Relaxed crystal structures

MnMoO4 (P63mc), relaxed in r2SCAN+U:
{"group": "P6_3mc", "cell": {"a": 6.158, "c": 10.046}, "sites": [["Mn", "2b", "1/3", "2/3", 0], ["Mo", "2b", "1/3", "2/3", 0.3752], ["O", "2b", "1/3", "2/3", 0.1997], ["O", "6c", 0.4893, 0.5107, 0.4337]]}
